Relaxed crystal structures

MgMn2Bi2 (P-3m1), relaxed in r2SCAN:
{"group": "P-3m1", "cell": {"a": 4.529, "c": 7.322}, "sites": [["Mg", "1a", 0, 0, 0], ["Mn", "2d", "1/3", "2/3", 0.6134], ["Bi", "2d", "1/3", "2/3", 0.2297]]}

BaMn2Bi2 (P-3m1), relaxed in r2SCAN:
{"group": "P-3m1", "cell": {"a": 4.761, "c": 8.214}, "sites": [["Ba", "1a", 0, 0, 0], ["Mn", "2d", "1/3", "2/3", 0.6139], ["Bi", "2d", "1/3", "2/3", 0.2732]]}

SrMn2Bi2 (P-3m1), relaxed in r2SCAN:
{"group": "P-3m1", "cell": {"a": 4.693, "c": 7.894}, "sites": [["Sr", "1a", 0, 0, 0], ["Mn", "2d", "1/3", "2/3", 0.6159], ["Bi", "2d", "1/3", "2/3", 0.2617]]}
